Relaxed surfaces of ZnSi3N4O (Cc)

Miller indices refer to the conventional cell with roughly a = 15.1 Å, b = 5.4 Å, c = 4.9 Å, beta = 90.3°. A slab's termination, or an adsorbate's site, needn't be the most stable one. Unless it was free, the lattice is the bulk crystal's, which may come from another functional.

A (110) slab (24 N, 6 O, 18 Si and 6 Zn atoms), relaxed in r2SCAN with the first 18 atoms held:
54
Lattice="4.9348 0 0 0.0806 7.817 0 0 0 28.2304" pbc="T T F"
Zn 1.562 5.646 12.057
N 3.523 5.944 12.287
Si 3.832 7.647 12.383
N 0.563 0.167 12.515
O 3.511 3.303 13.396
N 0.778 4.908 13.597
Si 4.036 4.87 13.602
N 3.03 0.641 13.796
Si 1.284 0.471 14.116
Si 3.76 2.113 14.465
N 0.525 1.888 14.804
Si 1.569 5.386 14.998
N 3.245 5.419 14.977
N 1.056 7.057 15.297
Zn 4.029 6.981 15.666
N 2.992 2.34 16.025
Si 1.293 2.731 16.136
O 1.044 4.33 16.174
N 3.436 4.135 7.059
Zn 1.509 4.225 7.104
N 0.621 5.998 7.542
Si 3.963 5.595 7.671
O 3.492 1.401 8.232
Si 3.977 2.984 8.347
N 0.724 3.056 8.398
N 3.071 6.628 8.707
Si 1.331 6.419 9.044
Si 3.751 0.271 9.373
N 0.506 0.023 9.72
Si 1.522 3.499 9.833
N 3.208 3.542 9.754
N 1.054 5.161 10.229
Zn 4.041 4.963 10.668
N 2.986 0.48 10.935
O 1.017 2.452 11.017
Si 1.282 0.853 11.053
Zn 1.526 7.532 17.194
N 3.426 0.005 17.369
Si 3.76 1.703 17.455
N 0.573 2.027 17.582
O 3.491 5.226 18.43
Si 3.988 6.776 18.721
N 0.74 6.817 18.764
N 3.041 2.504 18.856
Si 1.283 2.361 19.22
Si 3.726 4.027 19.53
N 0.505 3.828 19.768
N 3.178 7.386 20.085
Si 1.494 7.412 20.168
N 0.911 1.226 20.429
Zn 3.92 1.207 20.532
Si 1.472 4.798 20.759
N 2.962 4.216 20.993
O 0.997 6.236 21.296

A (010) slab (32 N, 8 O, 24 Si and 8 Zn atoms), relaxed in r2SCAN:
72
Lattice="4.9348 0 0 0.1611 14.6631 0 0 0 25.9234" pbc="T T F"
N 3.435 3.017 7.176
O 3.479 0.017 7.35
Zn 1.508 3.068 7.261
Si 3.973 1.51 7.972
N 0.717 1.532 8.092
Si 3.969 4.173 8.262
N 0.632 4.568 8.289
N 0.684 12.916 8.356
Si 4.121 13.522 8.369
N 3.219 1.496 9.497
Si 1.526 1.446 9.593
N 3.077 4.777 9.585
N 3.156 12.969 9.64
Si 1.343 4.454 9.848
Zn 1.656 10.254 9.826
Si 1.44 13.233 9.804
N 3.581 10.294 9.926
O 3.6 7.377 10.039
O 1.054 0.086 10.405
N 1.076 2.866 10.544
Si 3.845 5.925 10.707
Si 4.083 8.826 10.725
Si 3.932 11.775 10.676
N 0.836 8.846 10.768
Zn 4.061 2.479 10.877
N 0.597 5.563 10.953
N 0.753 12.05 10.968
N 3.078 5.556 12.236
N 3.314 8.787 12.237
Si 1.638 8.763 12.255
N 3.211 12.056 12.314
Zn 1.558 2.629 12.445
Si 1.377 5.875 12.487
Si 1.468 11.785 12.572
N 3.53 2.86 12.727
O 3.499 0.051 12.9
O 1.112 7.383 13.023
N 1.143 10.191 13.196
Si 3.854 4.453 13.351
Si 3.925 13.207 13.437
Zn 4.106 9.96 13.478
N 0.663 4.724 13.61
Si 4.025 1.432 13.668
N 0.766 1.456 13.687
N 0.691 12.888 13.687
N 3.14 4.718 14.955
Zn 1.674 9.811 15.046
N 3.145 12.895 14.971
Si 1.535 1.495 15.198
N 3.223 1.515 15.155
Si 1.384 4.444 15.247
Si 1.459 13.257 15.217
N 3.624 10.198 15.379
O 3.602 7.418 15.518
O 1.052 0.046 15.885
N 1.033 2.962 15.997
Zn 4.043 2.922 16.097
Si 3.827 5.901 16.119
Si 3.891 11.786 16.076
N 0.608 5.637 16.283
Si 4.074 8.777 16.33
N 0.691 12.109 16.339
N 0.832 8.827 16.426
N 3.071 5.585 17.568
Si 1.573 6.19 17.554
N 3.179 11.899 17.634
Si 1.582 11.505 17.661
N 3.265 8.864 17.831
Si 1.586 8.842 17.951
O 1.092 7.348 18.574
N 1.049 10.349 18.747
Zn 4.056 10.399 18.663

A (530) slab (56 N, 14 O, 42 Si and 14 Zn atoms), relaxed in r2SCAN with the first 54 atoms held:
126
Lattice="4.9348 0 0 0.2417 25.8381 0 0 0 26.282" pbc="T T F"
O 1.044 3.672 11.339
N 3.191 17.761 11.273
Si 1.73 22.649 11.517
N 3.406 22.677 11.491
N 1.217 24.347 11.482
N 2.992 1.691 11.586
Si 1.293 2.096 11.617
Si 3.832 9.023 11.587
Si 1.445 17.657 11.621
Si 3.921 19.335 11.64
Zn 1.562 6.997 11.661
N 0.643 9.38 11.65
N 3.523 7.335 11.828
N 0.858 14.241 11.777
Si 4.117 14.204 11.79
O 3.592 12.628 11.896
Zn 4.19 24.345 11.858
N 0.686 19.182 12.016
N 3.111 10.097 12.812
O 1.205 21.846 12.878
N 3.326 15.013 13.03
N 1.137 16.683 13.021
Si 3.751 1.359 13.126
Si 1.65 14.985 13.056
N 3.153 19.865 13.125
N 0.563 1.716 13.189
Si 1.365 9.993 13.16
Si 3.841 11.671 13.179
Si 1.454 20.27 13.156
Zn 1.723 25.172 13.199
Si 4.036 6.54 13.329
N 0.778 6.577 13.316
O 3.511 4.964 13.435
Zn 4.11 16.681 13.397
N 3.684 25.509 13.367
N 0.605 11.518 13.555
N 3.03 2.433 14.351
O 1.124 14.182 14.417
Si 1.569 7.321 14.595
N 3.245 7.349 14.568
N 1.056 9.019 14.56
Si 1.284 2.329 14.699
Si 3.76 4.007 14.718
N 3.073 12.201 14.664
Si 1.373 12.606 14.695
Zn 1.642 17.508 14.738
Si 3.913 19.533 14.665
N 0.724 19.89 14.728
Zn 4.029 9.017 14.936
N 3.604 17.845 14.906
Si 4.198 24.714 14.867
N 0.939 24.751 14.854
O 3.672 23.138 14.974
N 0.525 3.854 15.094
N 0.721 11.454 6.893
N 3.444 4.506 7.088
Zn 1.515 4.59 7.118
N 0.636 6.411 7.195
Si 4.107 11.274 7.248
O 3.513 9.734 7.332
Si 3.974 6.06 7.382
N 3.121 12.358 7.955
Si 1.437 12.357 8.13
N 3.087 7.249 8.241
N 0.964 13.933 8.446
Si 3.982 3.644 8.573
N 0.729 3.708 8.632
Si 1.339 7.137 8.579
Si 3.839 8.817 8.607
Zn 4.044 13.879 8.614
N 3.614 22.696 8.691
Zn 1.686 22.756 8.685
N 0.816 24.617 8.693
O 3.488 2.067 8.751
Si 4.16 24.246 8.913
N 0.591 8.643 8.972
O 1.132 11.323 9.586
N 3.269 25.461 9.747
Si 1.529 4.438 9.941
N 3.213 4.448 9.857
N 1.055 6.137 9.995
Si 1.374 9.825 10.022
Zn 1.525 14.817 9.993
Si 3.767 1.197 10.09
N 3.07 9.364 10.069
Si 1.516 25.336 10.079
Si 4.161 21.846 10.196
N 0.91 21.919 10.211
N 3.519 15.01 10.281
N 0.744 16.942 10.257
O 3.646 20.282 10.35
Zn 4.033 6.056 10.41
Si 4.106 16.559 10.442
N 0.525 1.029 10.467
Si 1.52 4.967 15.85
N 3.205 20.573 15.908
O 1.043 6.506 15.979
N 0.933 1.414 16.092
N 3.028 4.488 16.148
Zn 1.782 9.886 16.135
Si 1.686 25.606 16.131
N 3.374 25.57 16.094
Zn 3.95 1.416 16.244
Si 3.802 11.807 16.203
N 0.624 12.227 16.262
Si 1.442 20.506 16.255
Si 3.904 22.197 16.284
Si 4.098 17.087 16.433
N 3.594 10.182 16.533
O 3.651 15.483 16.53
N 0.861 17.083 16.472
N 0.681 22.048 16.55
N 3.089 12.995 17.344
Si 1.66 23.183 17.323
Si 1.436 13.171 17.388
O 1.179 24.702 17.486
N 3.275 17.924 17.671
Si 1.589 17.989 17.712
N 1.066 19.619 17.659
N 3.143 22.651 17.692
Zn 4.068 19.647 17.758
Si 3.799 14.555 17.863
N 0.574 14.326 18.232
Si 1.566 15.599 18.906
O 1.045 17.087 19.094
N 3.041 15.066 19.231
